Relaxed structures from a DFT study of the aqueous equilibrium [Co(H2O)6]²⁺ + CH4N2O ⇌ [Co(CH4N2O)(H2O)5]²⁺ + H2O; ligand, in any protonation state: urea

They can include metastable forms and fragments. Learned potentials proposed many of the starting structures.

A dissolved species (1 C, 1 Co, 14 H, 2 N and 6 O atoms, charge +2, quartet), relaxed in B3LYP-D4 in a continuum of water:
24
pbc="F F F"
Co -0.027 -0.566 -0.639
N -0.547 1.414 2.099
C 0.652 1.516 1.501
N 1.485 2.503 1.883
O 1.013 0.713 0.588
H -1.135 0.614 1.87
H -0.813 2.029 2.861
H 1.245 3.149 2.628
H 2.384 2.595 1.421
O -0.975 -1.812 -2.082
O 1.171 -2.193 0.042
O 1.419 -0.228 -2.172
O -1.318 0.986 -1.295
O -1.494 -1.069 0.85
H -1.842 -2.163 -1.823
H -0.461 -2.582 -2.374
H 1.695 -1.992 0.834
H 1.807 -2.533 -0.608
H 2.158 0.338 -1.895
H 1.077 0.173 -2.988
H -1.942 0.744 -1.998
H -1.854 1.412 -0.606
H -1.296 -1.86 1.377
H -2.402 -1.188 0.526

A dissolved species (1 C, 1 Co, 14 H, 2 N and 6 O atoms, charge +2, quartet), relaxed in B3LYP-D4 in a continuum of water:
24
pbc="F F F"
Co 0.568 0.628 -0.061
N -1.223 -2.265 0.271
C -1.832 -1.246 -0.361
N -3.144 -1.35 -0.644
O -1.204 -0.196 -0.692
H -1.72 -3.121 0.497
H -0.213 -2.223 0.393
H -3.613 -0.571 -1.094
H -3.68 -2.182 -0.415
O 1.549 -1.268 0.152
O 2.373 1.594 0.516
O 1.128 0.788 -2.115
O 0.003 0.508 1.985
O -0.248 2.589 -0.265
H 2.178 -1.336 0.889
H 2.028 -1.582 -0.633
H 2.365 2.564 0.461
H 2.708 1.386 1.404
H 2.014 1.15 -2.282
H 1.085 -0.036 -2.626
H 0.618 0.913 2.619
H -0.179 -0.381 2.33
H -0.573 2.981 0.562
H -0.988 2.655 -0.89

A dissolved species (1 C, 1 Co, 14 H, 2 N and 6 O atoms, charge +2, quartet), relaxed in B3LYP-D4 in a continuum of water:
24
pbc="F F F"
Co -0.382 0.704 0.031
N -0.164 -3.508 -0.485
C 0.298 -2.268 -0.238
N 1.623 -2.046 -0.306
O -0.52 -1.343 0.048
H -1.165 -3.671 -0.467
H 0.458 -4.282 -0.698
H 2.276 -2.803 -0.484
H 1.976 -1.138 -0.009
O -1.111 0.688 2.043
O 0.359 0.759 -1.954
O 1.655 0.72 0.721
O -0.406 2.836 -0.043
O -2.396 0.794 -0.644
H 1.763 0.734 1.686
H 1.232 0.357 -2.097
H 0.459 3.266 0.057
H -0.598 0.15 2.668
H -2.719 1.676 -0.89
H -0.992 3.284 0.589
H 0.408 1.641 -2.358
H -3.052 0.443 -0.02
H -1.203 1.558 2.465
H 2.203 1.449 0.385

A dissolved species (1 C, 1 Co, 14 H, 2 N and 6 O atoms, charge +2, quartet), relaxed in B3LYP-D4 in a continuum of water:
24
pbc="F F F"
Co -0.535 0.56 -0.413
N 0.796 -2.159 2.599
C 0.768 -1.553 1.396
N 1.779 -1.774 0.538
O -0.204 -0.794 1.103
H 0.038 -1.989 3.252
H 1.544 -2.791 2.866
H 1.278 1.563 1.274
H 1.735 -1.353 -0.389
O 0.989 -0.13 -1.771
O -1.029 1.998 -1.904
O -1.981 -0.708 -1.309
O -2.091 1.306 0.85
O 0.919 1.862 0.423
H 1.669 0.526 -1.997
H -0.349 2.663 -2.099
H 1.692 2.055 -0.131
H -1.814 1.542 1.751
H -1.746 -1.077 -2.176
H 0.658 -0.465 -2.62
H -1.849 2.499 -1.761
H -2.249 -1.467 -0.766
H -2.561 2.087 0.513
H 2.543 -2.401 0.77

A dissolved species with 12 outer waters (1 C, 1 Co, 38 H, 2 N and 18 O atoms, charge +2, quartet), relaxed in B3LYP-D4 in a continuum of water:
60
pbc="F F F"
Co 0.287 -0.054 -0.145
N -1.284 -3.027 0.295
C -2.08 -2.018 -0.085
N -3.411 -2.217 -0.077
O -1.604 -0.898 -0.463
H -1.693 -3.906 0.607
H -0.272 -2.886 0.273
H -4.029 -1.45 -0.318
H -3.793 -3.11 0.233
O 1.365 -1.939 -0.056
O 2.292 0.8 -0.048
O 0.384 0.133 -2.287
O 0.051 -0.362 1.925
O -0.507 1.933 0.045
H 2.045 -1.836 0.641
H 1.854 -2.169 -0.886
H 2.253 1.677 0.409
H 2.816 0.219 0.553
H 1.32 0.234 -2.579
H 0.084 -0.727 -2.685
H 0.678 0.126 2.508
H -0.863 -0.199 2.272
H -1.395 1.976 0.479
H -0.655 2.317 -0.851
O 2.002 0.993 3.286
H 1.933 1.253 4.217
H 1.939 1.824 2.753
O 1.668 2.972 1.435
H 0.785 2.851 1.023
H 1.898 3.929 1.373
O 2.566 -2.419 -2.451
H 2.933 -1.521 -2.625
H 3.297 -3.044 -2.566
O -0.093 -2.351 -3.256
H -0.618 -2.857 -2.616
H 0.842 -2.569 -3.043
O 3.097 0.272 -2.596
H 3.045 0.611 -1.671
H 3.645 0.893 -3.098
O 2.406 5.617 1.354
H 1.696 6.222 1.622
H 2.683 5.938 0.481
O 3.253 -0.976 1.803
H 4.185 -1.167 1.984
H 2.947 -0.371 2.515
O -3.309 0.955 -1.597
H -2.707 0.246 -1.27
H -2.707 1.56 -2.075
O -3.101 1.951 0.916
H -3.568 2.78 1.099
H -3.366 1.668 0.002
O -2.508 -0.01 2.732
H -2.621 0.325 3.634
H -2.821 0.717 2.143
O -3.449 -4.995 0.965
H -3.722 -5.202 1.872
H -3.682 -5.784 0.452
O -1.079 2.405 -2.59
H -0.791 3.061 -3.242
H -0.517 1.605 -2.724

A dissolved species with 12 outer waters (1 C, 28 H, 2 N and 13 O atoms, singlet), relaxed in B3LYP-D4 in a continuum of water:
44
pbc="F F F"
N 0.204 -2.095 -0.355
C -0.259 -0.855 -0.153
N -0.603 -0.123 -1.251
O -0.343 -0.349 1.005
H 0.236 -2.466 -1.307
H 0.529 -2.66 0.434
H -0.691 -0.616 -2.14
H -1.193 0.702 -1.109
O -2.143 2.328 3.456
H -1.489 2.442 2.723
H -1.611 2.276 4.264
O 0.675 -1.416 3.281
H 1.466 -0.904 3.506
H 0.328 -1.003 2.45
O -2.29 2.337 -0.821
H -3.123 1.935 -0.464
H -2.566 3.056 -1.409
O 2.688 -2.076 -3.855
H 3.066 -1.607 -3.067
H 2.869 -1.491 -4.605
O -4.397 1.066 0.337
H -4.776 0.373 -0.225
H -3.881 0.583 1.036
O 1.954 3.178 0.319
H 2.608 2.985 1.008
H 1.08 2.93 0.717
O -0.486 2.368 1.253
H -0.378 1.385 1.202
H -1.126 2.542 0.522
O -2.859 -0.094 2.267
H -2.011 -0.265 1.804
H -2.666 0.708 2.807
O 1.17 -3.77 1.945
H 2.124 -3.919 1.858
H 1.088 -2.972 2.522
O 3.592 -0.798 -1.616
H 3.047 0.034 -1.62
H 4.511 -0.501 -1.683
O 1.946 1.354 -1.756
H 2 2.002 -1.013
H 1.081 0.913 -1.633
O 0.014 -2.276 -3.289
H 0.965 -2.22 -3.559
H -0.352 -3.019 -3.79

A dissolved species (1 C, 1 Co, 14 H, 2 N and 6 O atoms, charge +2, quartet), relaxed in B3LYP-D4 in a continuum of water:
24
pbc="F F F"
Co 0.08 0.343 -0.74
N 1.245 -1.471 2.924
C 0.389 -0.996 2
N -0.887 -0.763 2.357
O 0.803 -0.775 0.822
H 2.214 -1.623 2.664
H 0.95 -1.683 3.872
H -1.553 -0.507 1.63
H -1.224 -0.993 3.287
O -0.135 2.081 0.456
O -1.974 -0.123 -0.309
O -0.475 1.555 -2.404
O 0.177 -1.377 -2.002
O 2.094 0.833 -1.229
H 0.866 -1.343 -2.685
H -0.374 2.895 -0.016
H 2.217 1.401 -2.007
H -1.399 1.851 -2.412
H -2.322 -0.92 -0.742
H 0.328 -2.208 -1.523
H -0.324 1.157 -3.277
H -0.761 2.012 1.196
H -2.617 0.58 -0.498
H 2.683 0.074 -1.365

A dissolved species (1 C, 1 Co, 14 H, 2 N and 6 O atoms, charge +2, quartet), relaxed in B3LYP-D4 in a continuum of water:
24
pbc="F F F"
Co 0.447 -0.696 -0.179
N -1.097 2.455 2.226
C -0.787 1.807 1.087
N -1.356 2.212 -0.063
O 0.024 0.834 1.124
H -0.684 2.14 3.097
H -1.718 3.258 2.236
H -2.206 -0.601 -0.644
H -1.04 1.788 -0.934
O 0.954 -2.345 -1.421
O 2.503 -0.127 -0.055
O 0.151 0.508 -1.934
O -1.595 -1.272 -0.298
O 0.852 -1.992 1.466
H -1.962 3.026 -0.093
H 0.241 -2.692 -1.982
H 1.321 -3.118 -0.961
H 2.711 0.77 -0.362
H 3.128 -0.71 -0.515
H -0.213 0.042 -2.705
H 0.94 0.974 -2.256
H -1.785 -2.082 -0.798
H 1.008 -1.529 2.305
H 0.162 -2.648 1.659

A dissolved species (1 C, 1 Co, 14 H, 2 N and 6 O atoms, charge +2, quartet), relaxed in B3LYP-D4 in a continuum of water:
24
pbc="F F F"
Co -0.238 0.349 -0.719
N 1.178 -2.788 1.771
C 0.835 -1.526 1.452
N 0.628 -0.641 2.443
O 0.712 -1.202 0.232
H 1.309 -3.083 2.733
H 1.312 -3.464 1.026
H 0.77 -0.894 3.416
H 0.462 0.333 2.195
O -1.311 1.819 -1.825
O -2.058 -0.021 0.311
O -0.726 -0.938 -2.346
O 0.26 1.783 0.806
O 1.581 0.751 -1.76
H -1.432 2.676 -1.387
H -0.964 2.024 -2.708
H -2.028 0.073 1.277
H -2.818 0.509 0.019
H -0.259 -1.789 -2.33
H -1.667 -1.162 -2.43
H -0.409 2.468 0.971
H 1.097 2.258 0.681
H 2.276 1.196 -1.25
H 1.49 1.267 -2.578

A dissolved species with 12 outer waters (1 C, 1 Co, 38 H, 2 N and 18 O atoms, charge +2, quartet), relaxed in B3LYP-D4 in a continuum of water:
60
pbc="F F F"
Co -0.072 -0.424 -0.228
N -1.466 2.692 2.221
C -1.262 2.077 1.043
N -2.093 2.307 0.017
O -0.254 1.307 0.913
H -0.956 2.33 3.031
H -2.297 3.256 2.373
H -2.733 -0.793 -0.219
H -1.904 1.834 -0.869
O 0.003 -2.35 -1.288
O 1.889 0.093 -0.946
O -0.886 0.571 -1.944
O -2.006 -1.03 0.415
O 1.021 -1.431 1.316
H -2.92 2.884 0.124
H -0.471 -3.011 -0.728
H 0.94 -2.64 -1.302
H 1.852 0.622 -1.783
H 2.429 -0.708 -1.096
H -1.272 -0.075 -2.577
H -0.174 1.066 -2.422
H -2.03 -2.014 0.465
H 1.503 -0.824 1.931
H 0.512 -2.049 1.896
O 2.288 0.338 2.979
H 3.11 0.11 3.438
H 2.513 1.056 2.341
O 2.24 2.089 -5.474
H 2.967 1.477 -5.67
H 1.57 1.893 -6.148
O 2.684 -2.553 -0.623
H 3.389 -3.202 -0.482
H 2.3 -2.353 0.259
O 2.325 2.153 0.884
H 1.354 2.047 1.017
H 2.494 1.432 0.241
O 1.308 1.826 -2.896
H 1.518 2.664 -2.416
H 1.64 1.919 -3.82
O -0.079 1.031 4.211
H 0.011 1.09 5.174
H 0.815 0.791 3.871
O -0.538 -3.013 2.904
H -0.212 -3.449 3.705
H -1.11 -2.253 3.196
O -1.9 -1.645 -3.184
H -1.83 -1.931 -4.107
H -1.183 -2.102 -2.69
O 1.832 3.953 -1.233
H 2.1 3.431 -0.442
H 2.599 4.507 -1.443
O -1.523 -3.735 0.495
H -2.139 -4.479 0.431
H -1.192 -3.708 1.424
O -1.992 -0.77 3.26
H -2.049 -0.653 2.289
H -1.327 -0.113 3.571
O -3.904 -0.703 -1.478
H -3.327 -1.045 -2.196
H -4.105 0.211 -1.734
